Relaxed structures from a DFT study of these cases:
- rutile TiO2 with 2 In for Ti and 1 O vacancy in 8 formula units; lowest arrangement found, stress-free
- anatase TiO2 with 2 In for Ti and 1 O vacancy in 8 formula units; lowest arrangement found, stress-free
- α-PbO2-type TiO2 with 2 In for Ti and 1 O vacancy in 8 formula units; lowest arrangement found, stress-free
- brookite TiO2 with 2 In for Ti and 1 O vacancy in 8 formula units; lowest arrangement found, stress-free

They can include metastable forms, forms that only their symmetry keeps from distorting, and reference structures, such as a clean host or a free molecule. Many lattices were held, and may come from another functional. Learned potentials proposed many of the starting structures, and made any amorphous part.

A crystal, started in the rutile structure (In2Ti6O15), relaxed in PBEsol with the lattice free:
{"group": "Imm2", "cell": {"a": 6.391, "b": 12.292, "c": 6.882}, "sites": [["In", "4d", 0, 0.2507, 0.9836], ["O", "2a", 0, 0, 0.3272], ["O", "2b", 0, 0.5, 0.3075], ["O", "2b", 0, 0.5, 0.6868], ["O", "4d", 0, 0.254, 0.6705], ["O", "4d", 0, 0.2553, 0.3057], ["O", "8e", 0.1984, 0.1111, 0.9951], ["O", "8e", 0.2104, 0.3874, 0.0065], ["Ti", "2a", 0, 0, 0.064], ["Ti", "2b", 0, 0.5, 0.0433], ["Ti", "4d", 0, 0.1457, 0.4706], ["Ti", "4d", 0, 0.3828, 0.5149]]}

A crystal, started in the rutile structure (In2Ti6O15), relaxed in r2SCAN+rVV10 with the lattice free:
{"group": "Imm2", "cell": {"a": 6.384, "b": 12.336, "c": 6.832}, "sites": [["In", "4d", 0, 0.2506, 0.985], ["O", "2a", 0, 0, 0.3258], ["O", "2b", 0, 0.5, 0.3065], ["O", "2b", 0, 0.5, 0.6897], ["O", "4d", 0, 0.2545, 0.3057], ["O", "4d", 0, 0.255, 0.672], ["O", "8e", 0.1984, 0.1113, 0.9934], ["O", "8e", 0.2105, 0.387, 0.0077], ["Ti", "2a", 0, 0, 0.0611], ["Ti", "2b", 0, 0.5, 0.0395], ["Ti", "4d", 0, 0.1453, 0.4723], ["Ti", "4d", 0, 0.383, 0.5143]]}

A crystal, started in the rutile structure (In2Ti6O15), relaxed in LDA with the lattice free:
{"group": "Imm2", "cell": {"a": 6.347, "b": 12.212, "c": 6.766}, "sites": [["In", "4d", 0, 0.2506, 0.9849], ["O", "2a", 0, 0, 0.3294], ["O", "2b", 0, 0.5, 0.3069], ["O", "2b", 0, 0.5, 0.6914], ["O", "4d", 0, 0.254, 0.672], ["O", "4d", 0, 0.2565, 0.3054], ["O", "8e", 0.1986, 0.111, 0.9951], ["O", "8e", 0.2107, 0.3873, 0.0057], ["Ti", "2a", 0, 0, 0.0633], ["Ti", "2b", 0, 0.5, 0.0366], ["Ti", "4d", 0, 0.1457, 0.4715], ["Ti", "4d", 0, 0.3832, 0.5135]]}

A crystal, started in the columbite structure (2 In, 15 O and 6 Ti atoms), relaxed in PBEsol with the lattice free:
23
Lattice="0.1517 0.1956 5.0172 4.6461 5.3514 0.3579 -4.7603 5.446 0.0778" pbc="T T T"
O 3.549 4.743 0.613
Ti -2.787 3.979 0.847
O -1.215 7.397 0.775
O -1.132 4.73 0.972
In 0.038 1.283 1.077
Ti 2.387 3.661 1.605
Ti -0.017 6.373 1.602
O -3.692 4.912 2.126
O 1.42 7.638 2.259
O 1.165 4.791 2.371
O 1.466 2.149 2.568
O 3.632 6.234 3.226
O -0.921 6.098 3.264
O -1.262 8.863 3.277
Ti 2.189 7.217 3.989
Ti -0.116 10.114 4.046
Ti -2.178 7.263 4.053
In 0.116 4.385 4.177
O -3.307 5.886 4.744
O 1.173 8.808 4.67
O -1.184 2.687 4.8
O 1.222 6.114 5
O 1.471 3.129 5.157

A crystal, started in the columbite structure (2 In, 15 O and 6 Ti atoms), loosely relaxed in r2SCAN+rVV10 with the lattice free:
23
Lattice="0.1499 0.1889 5.0206 4.6421 5.3402 0.3499 -4.7532 5.4323 0.0726" pbc="T T T"
O 3.552 4.747 0.608
O -1.22 7.379 0.771
Ti -2.783 3.965 0.854
O -1.117 4.698 0.972
In 0.039 1.284 1.082
Ti 2.389 3.66 1.593
Ti -0.024 6.341 1.589
O -3.672 4.914 2.129
O 1.419 7.621 2.247
O 1.182 4.798 2.374
O 1.439 2.167 2.579
O 3.622 6.207 3.21
O -0.929 6.072 3.26
O -1.247 8.834 3.262
Ti -2.179 7.244 4.046
Ti 2.186 7.185 3.979
Ti -0.109 10.085 4.035
In 0.11 4.357 4.155
O -3.299 5.872 4.747
O 1.164 8.777 4.675
O -1.177 2.664 4.786
O 1.214 6.083 4.989
O 1.467 3.127 5.158

A crystal, started in the columbite structure (2 In, 15 O and 6 Ti atoms), loosely relaxed in LDA with the lattice free:
23
Lattice="0.144 0.1832 4.9712 4.6136 5.2923 0.3375 -4.716 5.3764 0.0722" pbc="T T T"
O 3.529 4.711 0.599
Ti -2.75 3.924 0.826
O -1.213 7.323 0.755
O -1.108 4.677 0.954
In 0.039 1.271 1.067
Ti 2.381 3.617 1.572
Ti -0.006 6.293 1.573
O -3.648 4.846 2.108
O 1.412 7.545 2.215
O 1.169 4.75 2.345
O 1.433 2.134 2.544
O -0.914 6.012 3.222
O 3.611 6.159 3.182
O -1.242 8.743 3.227
Ti 2.163 7.112 3.932
Ti -2.155 7.172 4.009
Ti -0.1 9.993 3.988
In 0.105 4.312 4.113
O 1.152 8.673 4.608
O -3.271 5.789 4.697
O -1.191 2.646 4.763
O 1.205 6.015 4.944
O 1.447 3.082 5.1

A crystal, started in the brookite structure (In2Ti6O15), loosely relaxed in PBEsol with the lattice free:
{"group": "P-1", "cell": {"a": 5.284, "b": 5.692, "c": 9.569, "alpha": 85.83, "beta": 87.68, "gamma": 88.97}, "sites": [["In", "2i", 0.377, 0.611, 0.8617], ["O", "1f", 0.5, 0, 0.5], ["O", "2i", 0.0308, 0.6643, 0.7549], ["O", "2i", 0.0457, 0.1479, 0.7332], ["O", "2i", 0.1686, 0.8529, 0.9887], ["O", "2i", 0.197, 0.3907, 0.5221], ["O", "2i", 0.3057, 0.3303, 0.0119], ["O", "2i", 0.4302, 0.6084, 0.2888], ["O", "2i", 0.4475, 0.0667, 0.2258], ["Ti", "2i", 0.0868, 0.5479, 0.3529], ["Ti", "2i", 0.1455, 0.0831, 0.1119], ["Ti", "2i", 0.3785, 0.1447, 0.652]]}

A crystal, started in the brookite structure (2 In, 15 O and 6 Ti atoms), loosely relaxed in PBEsol with the lattice free:
23
Lattice="0.109 0.0777 5.2546 0.1724 5.6974 0.0822 -9.6194 -0.2913 -0.195" pbc="T T T"
O -6.921 4.88 0.112
O 0.145 5.679 0.148
O -7.516 1.929 0.176
In -3.567 2.072 0.622
Ti -1.333 4.778 0.671
O -5.024 3.546 0.85
O -4.872 0.575 1.533
O -0.096 3.404 1.614
Ti -5.914 4.981 1.769
Ti -8.145 2.246 1.982
O -2.45 1.887 2.425
O -2.007 4.718 2.42
O -7.451 0.492 2.647
O -7.077 3.416 2.798
Ti -1.274 3.029 3.111
In -3.639 0.273 3.314
O -4.953 4.51 3.437
O -9.333 1.849 3.469
O -4.814 1.888 4.177
Ti -8.074 0.564 4.445
Ti -5.895 3.308 4.462
O -1.911 3.447 4.881
O -2.551 0.399 5.099

A crystal, started in the brookite structure (2 In, 15 O and 6 Ti atoms), loosely relaxed in PBEsol with the lattice free:
23
Lattice="0.1034 -0.0856 5.2872 -0.078 5.5938 -0.0908 -9.5345 0.131 -0.1844" pbc="T T T"
O -7.122 5.182 -0.19
O -7.461 2.181 0.045
O -4.818 3.56 0.552
O -9.466 0.887 0.79
Ti -3.469 2.389 0.832
Ti -0.95 4.738 0.799
O -9.545 3.659 1.521
In -6.035 5.141 1.615
Ti -8.255 2.19 1.769
O -4.548 1.141 1.85
O -2.076 4.938 2.322
O -2.433 2.227 2.42
O -7.025 3.4 2.439
O -7.421 0.749 2.716
Ti -3.343 0.401 3.13
O -4.696 4.699 3.265
Ti -1.129 3.227 3.425
O -9.449 2.042 3.458
In -6.084 3.402 4.265
O -0.074 4.671 4.265
Ti -8.243 0.593 4.428
O -3.123 1.027 4.825
O -2.032 3.44 5.102

A crystal, started in the brookite structure (2 In, 15 O and 6 Ti atoms), loosely relaxed in PBEsol with the lattice free:
23
Lattice="0.0207 -0.0038 5.2186 -0.0661 5.5521 -0.0041 -9.4941 0.1114 -0.0372" pbc="T T T"
O -7.455 2.095 0.194
Ti -3.264 1.941 0.565
Ti -1.23 4.881 0.739
O -9.485 0.883 0.916
O -0.217 3.589 1.647
O -4.568 1.097 1.69
Ti -8.407 2.328 1.828
In -6.244 5.347 1.766
O -2.523 2.181 2.383
O -7.06 3.503 2.405
O -2.265 4.969 2.358
O -7.494 0.938 2.843
Ti -3.492 0.516 3.226
Ti -1.292 3.27 3.325
O -4.833 4.803 3.407
O -0.02 2 3.582
In -6.136 3.259 4.231
O -0.232 4.726 4.238
O -4.486 2.01 4.424
Ti -8.361 0.609 4.489
O -2.496 0.52 4.958
O -2.214 3.386 5.033
O -7.066 4.989 5.121

A crystal, started in the brookite structure (In2Ti6O15), relaxed in PBEsol with the lattice free:
{"group": "P-1", "cell": {"a": 5.439, "b": 5.764, "c": 9.66, "alpha": 83.86, "beta": 86.68, "gamma": 88.77}, "sites": [["In", "2i", 0.149, 0.4058, 0.8578], ["O", "1h", 0.5, 0.5, 0.5], ["O", "2i", 0.0502, 0.8834, 0.2282], ["O", "2i", 0.0518, 0.3732, 0.2842], ["O", "2i", 0.1709, 0.6711, 0.9948], ["O", "2i", 0.1854, 0.1192, 0.4812], ["O", "2i", 0.3367, 0.15, 0.9975], ["O", "2i", 0.3932, 0.8405, 0.6992], ["O", "2i", 0.4857, 0.6189, 0.226], ["Ti", "2i", 0.0785, 0.9295, 0.6455], ["Ti", "2i", 0.3355, 0.8487, 0.0927], ["Ti", "2i", 0.3782, 0.3638, 0.3592]]}

A crystal, started in the brookite structure (In2Ti6O15), loosely relaxed in r2SCAN+rVV10 with the lattice free:
{"group": "P-1", "cell": {"a": 5.437, "b": 5.725, "c": 9.599, "alpha": 84.64, "beta": 87.21, "gamma": 89.04}, "sites": [["In", "2i", 0.1517, 0.4056, 0.8589], ["O", "1h", 0.5, 0.5, 0.5], ["O", "2i", 0.0458, 0.3759, 0.2865], ["O", "2i", 0.0459, 0.8844, 0.2285], ["O", "2i", 0.1672, 0.6755, 0.9955], ["O", "2i", 0.1888, 0.1157, 0.4805], ["O", "2i", 0.3403, 0.155, 0.001], ["O", "2i", 0.4004, 0.8448, 0.7047], ["O", "2i", 0.4852, 0.6203, 0.2265], ["Ti", "2i", 0.0853, 0.9287, 0.6451], ["Ti", "2i", 0.3368, 0.8526, 0.0949], ["Ti", "2i", 0.3753, 0.3631, 0.3574]]}

A crystal, started in the brookite structure (In2Ti6O15), loosely relaxed in LDA with the lattice free:
{"group": "P-1", "cell": {"a": 5.391, "b": 5.696, "c": 9.54, "alpha": 84.33, "beta": 87.08, "gamma": 89.02}, "sites": [["In", "2i", 0.1507, 0.4056, 0.8583], ["O", "1h", 0.5, 0.5, 0.5], ["O", "2i", 0.0472, 0.3748, 0.2857], ["O", "2i", 0.0484, 0.8829, 0.2284], ["O", "2i", 0.168, 0.6744, 0.9941], ["O", "2i", 0.1879, 0.1173, 0.4806], ["O", "2i", 0.3385, 0.153, 0.9988], ["O", "2i", 0.3977, 0.8446, 0.7031], ["O", "2i", 0.4844, 0.6187, 0.2261], ["Ti", "2i", 0.083, 0.9295, 0.6453], ["Ti", "2i", 0.3356, 0.8516, 0.0942], ["Ti", "2i", 0.3761, 0.3626, 0.3579]]}
